Relaxed structures from a DFT study of As on Al's site in AlN (P63mc)

They can include metastable forms, forms that only their symmetry keeps from distorting, and reference structures, such as a clean host or a free molecule. Many lattices were held, and may come from another functional. Learned potentials proposed many of the starting structures, and made any amorphous part.

A supercell with the defect (79 Al, 1 As and 80 N atoms, charge -3, net moment 1 μB), relaxed in HSE06:
160
Lattice="-12.4285 0 0 6.2142 -5.3817 9.9579 -1.5536 13.4542 0" pbc="T T T"
Al -9.319 1.784 0.015
Al -10.883 4.457 0.008
Al -9.31 7.131 0.007
Al -12.425 7.169 0
Al -6.192 12.569 0.013
Al -3.007 12.57 0.025
Al -12.42 1.752 0.061
As -12.52 13.089 0.347
N -7.773 -0.9 1.918
N -4.66 -0.884 1.912
N -1.559 -0.892 1.943
N -9.315 1.831 1.935
N -6.223 1.784 1.891
N -3.112 1.796 1.899
N -10.882 4.498 1.914
N -7.76 4.491 1.892
N -4.664 4.477 1.88
N -1.57 4.51 1.9
N -9.319 7.159 1.904
N -6.209 7.179 1.881
N -3.115 7.169 1.887
N 0 7.184 1.903
N -10.873 9.86 1.897
N -7.769 9.871 1.898
N -4.66 9.877 1.898
N -1.555 9.865 1.901
N -0.045 1.874 1.985
Al -10.906 0.901 2.526
Al -7.79 0.892 2.495
Al -4.664 0.903 2.488
Al -1.551 0.906 2.516
Al -9.323 3.605 2.497
Al -6.219 3.575 2.464
Al -3.103 3.588 2.478
Al -0.018 3.632 2.527
Al -10.879 6.285 2.494
Al -7.758 6.278 2.475
Al -4.663 6.272 2.466
Al -1.558 6.292 2.482
Al -9.325 8.965 2.467
Al -6.212 8.976 2.467
Al -3.105 8.969 2.462
Al 0.001 8.988 2.493
Al -7.77 11.674 2.477
Al -4.665 11.676 2.488
Al -10.846 11.636 2.571
Al -1.601 11.634 2.598
N 1.545 -0.963 2.692
N -6.196 -1.783 4.376
N -3.13 -1.781 4.384
N -7.77 0.897 4.405
N -4.662 0.903 4.396
N -1.564 0.903 4.424
N -9.32 3.615 4.394
N -6.216 3.573 4.352
N -3.1 3.588 4.375
N -0.013 3.634 4.43
N -7.757 6.275 4.367
N -4.661 6.266 4.357
N -1.551 6.285 4.377
N 1.551 6.284 4.389
N -9.316 8.948 4.358
N -6.212 8.97 4.366
N -3.111 8.951 4.351
N -0.001 8.967 4.401
N -9.211 -1.86 4.493
N -0.118 -1.861 4.509
N 1.546 1.001 4.469
Al 1.552 -0.911 4.731
Al -4.667 4.468 4.945
Al -7.781 9.873 4.936
Al -4.645 9.875 4.934
Al -7.737 -0.902 5.017
Al -4.665 -0.898 4.987
Al -1.592 -0.896 5.024
Al -9.32 1.818 5
Al -6.219 1.792 4.981
Al -3.112 1.803 4.994
Al -0.011 1.826 5.004
Al -7.757 4.481 4.958
Al -1.569 4.506 5.002
Al 1.558 4.5 5.002
Al -9.313 7.172 4.962
Al -6.206 7.172 4.96
Al -3.11 7.175 4.951
Al -0.001 7.174 4.995
Al -1.574 9.832 5.015
Al 1.574 9.835 5.011
N -6.24 -3.577 6.808
N -3.07 -3.571 6.805
N 1.553 -0.9 6.814
N -4.673 4.44 6.805
N -7.751 4.456 6.829
N -9.318 7.187 6.837
N -6.199 7.173 6.841
N -3.09 7.195 6.815
N 0.005 -3.615 6.905
N 3.107 -3.614 6.901
N -7.747 -0.892 6.91
N -4.662 -0.909 6.892
N -1.574 -0.884 6.914
N -6.21 1.782 6.879
N -3.115 1.799 6.89
N -0.016 1.816 6.906
N 3.122 1.805 6.899
N -1.569 4.497 6.9
N 1.564 4.497 6.901
N 0.003 7.162 6.89
Al 0.014 -1.791 7.417
Al 3.094 -1.791 7.419
Al 1.553 0.88 7.416
Al -4.63 6.248 7.438
Al -7.761 6.262 7.449
Al -6.205 8.996 7.352
Al -6.212 -1.821 7.504
Al -3.11 -1.812 7.493
Al -7.763 0.897 7.48
Al -4.661 0.887 7.478
Al -1.56 0.906 7.482
Al -6.209 3.587 7.458
Al -3.13 3.607 7.501
Al -0.001 3.609 7.484
Al 3.127 3.602 7.49
Al -1.58 6.295 7.509
Al 1.583 6.297 7.505
Al -3.118 8.958 7.462
Al 0.004 8.954 7.486
Al 3.123 8.964 7.47
N -4.654 -4.123 9.127
N -4.295 6.022 9.16
N 4.439 6.1 9.221
N 0.006 -1.805 9.347
N 3.102 -1.791 9.35
N 1.547 0.881 9.344
N -1.556 -4.488 9.358
N 1.558 -4.476 9.381
N 4.654 -4.469 9.36
N -6.241 -1.783 9.399
N -3.083 -1.769 9.39
N -4.662 0.875 9.377
N -1.534 0.887 9.377
N 4.66 0.897 9.377
N -3.07 3.499 9.39
N 3.092 3.543 9.384
N -6.205 3.56 9.359
N 0.009 3.605 9.379
N -1.501 6.305 9.399
N 1.562 6.313 9.398
Al -0.009 -3.601 9.939
Al 3.116 -3.586 9.945
Al -1.535 -0.902 9.945
Al 1.55 -0.908 9.927
Al 0.01 1.804 9.934
Al 3.095 1.774 9.941
Al -4.631 4.466 9.935
Al -1.567 4.503 9.945
Al 1.575 4.514 9.948
Al 4.664 4.477 9.943
Al 4.652 -0.898 9.952
Al -3.162 7.15 9.954
